Relaxed point defects in Pb4Zr3TiO12 (I4mm)

Each is one defect in a periodic cell, named by the atoms that it adds and removes. Nearby atoms may have rearranged, and its site needn't be the most stable one. Unless it was free, the lattice is the bulk crystal's, which may come from another functional.

N in place of one O atom (NO47Pb16Ti4Zr12, charge -1), loosely relaxed in r2SCAN:
80
Lattice="-8.1478 8.1478 0 8.1478 8.1478 0 0 8.1478 -8.5596" pbc="T T T"
Pb -6.158 14.329 -8.537
Pb -1.901 14.297 -8.549
Pb 6.171 18.044 -8.453
Pb -1.861 18.111 -8.502
Pb 1.898 18.058 -8.489
Pb -6.224 18.001 -8.407
O -0.072 12.199 -8.137
O -4.305 16.398 -8.091
O 4.125 16.474 -8.095
O -0.089 20.221 -8.116
O 0.12 8.297 -8.01
O -4.024 12.148 -7.988
O 4.085 12.17 -8.003
O -0.038 16.53 -8.026
Ti -4.062 12.178 -6.211
Ti 4.08 12.187 -6.231
Zr -0.003 12.23 -6.149
Zr -4.085 16.236 -6.098
Zr 4.097 16.241 -6.104
Zr -0.013 20.335 -6.141
Zr 0.009 8.092 -6.009
Zr -0.003 16.278 -6.024
O 0.106 6.081 -5.908
O -2.029 8.332 -5.861
O -4.074 14.176 -5.907
O 4.033 14.185 -5.927
O 0.092 14.266 -5.903
O -2.05 16.471 -5.896
O 4.075 10.284 -5.757
O -6.028 12.192 -5.798
O -2.1 12.226 -5.796
O 2.118 12.2 -5.815
O 6.029 12.238 -5.805
O 2.056 16.502 -5.835
O 2.052 8.32 -5.713
O 0.038 10.22 -5.675
O -4.046 10.289 -5.731
O 0.008 18.359 -5.609
Pb 6.011 10.132 -4.252
Pb -6.004 10.159 -4.276
Pb -2.046 10.177 -4.266
Pb 2.074 10.201 -4.267
Pb -6.057 13.967 -4.17
Pb 2.175 14.01 -4.235
Pb 6.026 13.909 -4.082
Pb -2.228 13.984 -4.146
O 4.2 8.092 -3.855
O -0.052 4.274 -3.804
O -4.096 8.102 -3.85
O 0 12.35 -3.834
O -0.083 8.092 -3.742
O -4.059 12.434 -3.749
O 4.065 12.42 -3.747
O -0.057 16.248 -3.719
Ti 0.053 8.133 -1.951
Zr -4.083 8.14 -1.863
Zr 4.057 8.162 -1.867
Ti -0.002 16.268 -1.943
Zr -0.003 4.027 -1.796
Zr 0.008 12.195 -1.844
O -0.176 10.116 -1.658
Zr -4.083 12.198 -1.744
Zr 4.071 12.198 -1.743
O -0.062 1.98 -1.639
O 2.024 4.349 -1.634
O -2.032 4.447 -1.636
O -6.217 8.212 -1.567
N 1.967 8.23 -1.587
O -4.054 10.187 -1.633
O 4.416 10.194 -1.644
O -2.032 12.439 -1.581
O -2.042 8.073 -1.469
O 6.255 8.067 -1.451
O 2.032 12.14 -1.501
O 0.093 14.325 -1.485
O -4.256 6.132 -1.427
O -0.012 6.244 -1.437
O 4.15 6.161 -1.375
Pb 1.987 6.258 -0.068
Pb -1.98 14.255 0

N in place of one O atom (NO47Pb16Ti4Zr12, charge +1), loosely relaxed in r2SCAN:
80
Lattice="-8.1478 8.1478 0 8.1478 8.1478 0 0 8.1478 -8.5596" pbc="T T T"
Pb -2.108 14.048 -8.415
Pb -2.08 18.548 -8.413
O 0.128 8.148 -8.182
O 3.892 16.293 -8.153
O -0.053 12.141 -8.079
O -4.3 16.291 -8.114
O -0.067 20.43 -8.076
O 4.071 12.188 -7.994
O -4.072 12.257 -7.99
O 0.081 16.301 -8.04
Zr -0.018 8.146 -6.262
Ti -4.128 12.227 -6.204
Ti 4.02 12.213 -6.209
Zr 4.083 16.295 -6.167
Zr 0.02 12.179 -6.1
Zr -4.1 16.297 -6.141
Zr 0.02 20.412 -6.097
Zr -0.04 16.293 -6.032
O -2.028 8.157 -5.869
O 4.055 10.263 -5.851
O -2.116 12.196 -5.883
O 6.029 12.232 -5.882
O -4.077 14.181 -5.853
O 4.058 14.192 -5.852
O -4.098 10.249 -5.847
O -6.038 12.206 -5.82
O 2.11 12.245 -5.82
O -0.001 14.232 -5.778
O -2.075 16.307 -5.84
O 0.011 18.358 -5.772
O 0.051 6.169 -5.684
O 2 8.143 -5.677
O 0.063 10.125 -5.682
O 2.036 16.293 -5.725
Pb -6.05 10.18 -4.297
Pb 6.017 10.317 -4.29
Pb -2.214 10.371 -4.273
Pb -2.141 14.125 -4.287
Pb 5.928 14.07 -4.267
Pb 2.107 14.258 -4.296
Pb 2.09 6.131 -4.235
Pb 2.082 10.168 -4.238
O -0.157 4.112 -3.816
O -4.087 8.139 -3.849
O 4.052 8.14 -3.839
O -3.945 12.178 -3.826
O -0.148 12.18 -3.819
O 4.2 12.275 -3.823
O -0.037 16.296 -3.753
O 1.096 8.144 -2.864
Ti -0.007 16.295 -1.966
Zr -4.058 8.149 -1.862
Zr 4.148 8.148 -1.862
Zr -4.105 12.231 -1.854
Zr 4.043 12.21 -1.852
Zr -0.015 4.093 -1.843
Zr -0.014 12.205 -1.847
O 0 1.979 -1.601
O 2.017 4.199 -1.562
O -6.196 8.135 -1.647
N 1.934 8.144 -1.649
O 2.019 12.12 -1.556
O -0.016 14.315 -1.597
O -4.089 6.104 -1.493
O 4.23 6.107 -1.525
O -2.017 8.162 -1.545
O 6.232 8.153 -1.536
O -4.119 10.192 -1.503
O 4.219 10.189 -1.524
O -2.056 4.093 -1.417
O -0.124 6.158 -1.393
Ti -0.153 8.144 -1.392
O -0.108 10.14 -1.395
O -2.056 12.192 -1.425
Pb -1.977 2.027 -0.037
Pb 1.975 6.188 -0.007
Pb -6.175 6.253 -0.039
Pb -6.178 10.051 -0.038
Pb 1.966 10.11 -0.007
Pb -1.981 14.272 -0.04

N in place of one O atom (NO47Pb16Ti4Zr12, charge +3), loosely relaxed in r2SCAN:
80
Lattice="-8.1478 8.1478 0 8.1478 8.1478 0 0 8.1478 -8.5596" pbc="T T T"
Pb -6.001 14.424 -8.458
Pb -6.035 18.319 -8.53
Pb -1.651 10.209 -8.413
Pb -2.155 14.099 -8.416
Pb 2.191 14.122 -8.401
Pb -2.035 18.675 -8.299
Pb -1.6 22.52 -8.327
O 3.861 16.188 -8.202
O 0.008 16.618 -8.155
Pb 2.438 18.553 -8.193
O -0.149 8.192 -8.09
O -0.133 12.083 -8.11
O -4.06 16.055 -8.117
O -0.145 20.25 -8.097
O 4.074 12.256 -8
O -3.961 12.429 -7.923
Ti 4.071 12.215 -6.177
Zr 4.094 16.285 -6.171
Zr 0.043 8.156 -6.065
Zr 0.064 12.218 -6.094
Ti -4.012 12.324 -6.088
O 7.809 14.232 -6.077
Zr -4.037 16.303 -6.13
Zr 0.032 16.346 -6.067
Zr 0.128 20.386 -6.074
O 2.06 7.938 -5.923
O 3.934 10.225 -5.921
O -4.089 10.254 -5.895
O 5.997 12.059 -5.863
O -5.994 12.281 -5.922
O 2.106 12.297 -5.93
O 4.109 14.179 -5.853
O -0.153 14.285 -5.883
O 2.034 16.209 -5.865
O -2.068 8.204 -5.768
O -0.037 10.183 -5.785
O -2.085 12.18 -5.764
O -3.942 14.208 -5.696
O -2.029 16.402 -5.685
O 0.006 18.354 -5.678
Pb 6.078 14.15 -4.351
Pb -2.094 10.282 -4.305
Pb 6.192 10.306 -4.251
Pb -5.877 10.244 -4.228
Pb 2.262 10.272 -4.213
Pb -1.877 14.197 -4.212
Pb 2.185 14.286 -4.239
Pb 2.318 6.252 -4.069
O -0.093 4.181 -3.865
O -4.259 8.189 -3.876
O 3.964 12.112 -3.87
O 0.111 7.94 -3.825
O -4.122 12.113 -3.82
O 0 12.266 -3.81
O 3.768 8.2 -3.72
O 0.116 16.206 -3.747
Ti -0.28 7.88 -2.077
Ti 0.081 16.323 -1.959
Zr 0.034 4.104 -1.881
Zr -4.09 8.131 -1.886
Zr -4.037 12.223 -1.855
Zr 4.074 12.196 -1.906
O -2.08 7.685 -1.81
Zr 4.332 8.138 -1.76
Zr 0.067 12.277 -1.812
O -0.117 1.959 -1.669
O 3.702 6.134 -1.685
O 6.26 7.984 -1.711
O -2.038 4.249 -1.573
O -4.369 6.064 -1.626
O 0.347 6.173 -1.555
O -2.01 12.123 -1.554
O 2.043 3.87 -1.461
O -6.194 8.219 -1.497
O -0.152 9.843 -1.48
O 0.1 14.294 -1.52
O -4.052 10.141 -1.442
O 4.058 10.148 -1.446
O 2.039 11.973 -1.442
N 0.758 8.97 -0.727

N in place of one O atom (NO47Pb16Ti4Zr12, atomic moments summing to 0.7 μB), loosely relaxed in r2SCAN:
80
Lattice="-8.1478 8.1478 0 8.1478 8.1478 0 0 8.1478 -8.5596" pbc="T T T"
Pb -1.961 14.272 -8.552
Pb -1.887 22.403 -8.558
Pb 1.848 14.135 -8.538
Pb -6.204 18.076 -8.499
Pb 1.903 18.096 -8.538
Pb 6.124 18.114 -8.506
Pb -1.998 18.166 -8.529
Pb 1.91 22.37 -8.549
O 0.118 12.363 -8.108
O -4.122 16.392 -8.098
O -0.011 16.386 -8.067
O 4.169 16.416 -8.112
O 0.01 20.479 -8.113
O 0.032 8.205 -8.03
O -4.086 12.227 -7.977
O 4.008 12.227 -7.991
Ti -4.085 12.209 -6.212
Ti 4.07 12.219 -6.225
Zr -0.003 12.218 -6.114
Zr -4.083 16.259 -6.123
Zr 0.005 16.294 -6.075
Zr 4.073 16.257 -6.134
Zr 0.004 20.357 -6.132
Zr 0.009 8.143 -6.047
O -2.102 12.321 -5.855
O 6.024 12.315 -5.86
O 4 14.198 -5.856
O 2.053 16.52 -5.861
O 0.068 6.109 -5.774
O 2.047 8.328 -5.78
O -3.988 10.286 -5.803
O 4.138 10.279 -5.804
O -6.041 12.179 -5.819
O 2.116 12.165 -5.801
O -4.132 14.197 -5.832
O 0.135 14.267 -5.815
O -2.049 16.282 -5.763
O -0.115 18.358 -5.753
O -2.047 8.166 -5.737
O -0.088 10.21 -5.748
Pb -5.975 10.176 -4.277
Pb -2.131 10.174 -4.275
Pb 2.189 10.223 -4.265
Pb 5.997 10.173 -4.277
Pb -2.181 14.079 -4.255
Pb 6.025 14.061 -4.25
Pb 2.094 14.034 -4.227
Pb -6.078 14.052 -4.21
O -0.04 4.163 -3.83
O -4.114 8.228 -3.841
O 4.078 8.225 -3.823
O -4.05 12.302 -3.783
O 0.014 12.31 -3.841
O 4.082 12.291 -3.769
O -0.005 8.152 -3.682
O 0.045 16.302 -3.725
Ti 0.024 16.286 -1.954
Zr -0.02 4.018 -1.855
Zr -4.094 8.133 -1.857
Ti -0.06 8.123 -1.911
Zr -0.004 12.175 -1.86
Zr 4.139 8.115 -1.839
Zr -4.065 12.222 -1.797
Zr 4.082 12.203 -1.777
O 0.042 1.977 -1.578
O 2.023 4.274 -1.579
N 1.95 8.174 -1.563
O -0.074 10.129 -1.558
O -2.021 4.182 -1.466
O -4.098 6.125 -1.464
O 4.196 6.122 -1.483
O -0.081 6.2 -1.508
O -6.189 8.158 -1.532
O -2.02 8.164 -1.518
O 6.25 8.167 -1.55
O -4.109 10.188 -1.515
O 4.209 10.183 -1.534
O -2.023 12.269 -1.482
O 2.028 12.25 -1.515
O 0.018 14.343 -1.544

N in place of one O atom (NO47Pb16Ti4Zr12, charge +2, atomic moments summing to 0.7 μB), loosely relaxed in r2SCAN:
80
Lattice="-8.1478 8.1478 0 8.1478 8.1478 0 0 8.1478 -8.5596" pbc="T T T"
Pb 2.06 18.438 -8.465
Pb -2.039 18.513 -8.453
Pb -2.098 14.058 -8.441
Pb 2.129 14.151 -8.447
O 0.001 8.152 -8.19
O 3.895 16.287 -8.165
O -0.099 12.156 -8.089
O -4.234 16.293 -8.13
O -0.098 20.413 -8.083
O -4.097 12.216 -8
O 4.026 12.247 -8.001
O 0.054 16.308 -8.044
Zr -0.009 8.147 -6.267
Ti -4.106 12.213 -6.211
Ti 4.041 12.227 -6.21
Zr -4.087 16.299 -6.159
Zr 4.09 16.299 -6.188
Zr 0.016 12.181 -6.1
Zr 0.015 20.415 -6.091
Zr -0.019 16.292 -6.04
O -4.097 10.249 -5.86
O 4.06 10.267 -5.871
O -6.043 12.201 -5.876
O -2.128 12.199 -5.866
O 2.102 12.245 -5.872
O 6.017 12.237 -5.869
O -4.072 14.179 -5.875
O 4.049 14.196 -5.867
O 2.004 8.147 -5.756
O -2.029 8.153 -5.787
O -0.025 14.236 -5.78
O -2.061 16.312 -5.801
O -0.016 18.357 -5.774
O -0.004 6.166 -5.698
O 0.001 10.131 -5.693
O 2.046 16.298 -5.747
Pb -6.031 10.166 -4.287
Pb 2.185 10.215 -4.293
Pb -2.175 10.332 -4.305
Pb 6.064 10.297 -4.302
Pb -2.095 14.139 -4.3
Pb 5.96 14.11 -4.301
Pb -5.95 14.234 -4.289
Pb 2.127 14.284 -4.281
O -0.124 4.098 -3.833
O -4.124 8.135 -3.845
O 4.021 8.135 -3.846
O -4.035 12.206 -3.848
O -0.12 12.196 -3.836
O 4.108 12.257 -3.846
O 0.019 16.295 -3.748
O 1.103 8.141 -2.894
Ti 0.018 16.296 -1.964
Zr -0.009 4.109 -1.864
Zr -4.063 8.15 -1.863
Zr 4.191 8.151 -1.865
Zr -4.1 12.23 -1.882
Zr -0.009 12.193 -1.87
Zr 4.047 12.205 -1.881
N 1.872 8.141 -1.763
O -0.01 1.979 -1.594
O -6.204 8.132 -1.598
O 6.215 8.158 -1.606
O -0.031 14.317 -1.589
O -2.071 4.038 -1.46
O 2.007 4.138 -1.492
O -4.106 6.099 -1.497
O 4.011 6.122 -1.504
O -2.036 8.194 -1.507
O -4.163 10.199 -1.509
O 3.985 10.173 -1.516
O -2.07 12.237 -1.462
O 2.009 12.203 -1.484
O -0.134 6.174 -1.436
Ti -0.164 8.129 -1.352
O -0.083 10.132 -1.424
Pb -1.863 2.038 -0.021
Pb -6.14 6.222 -0.034
Pb -6.139 10.074 -0.034
Pb -1.876 14.258 -0.025
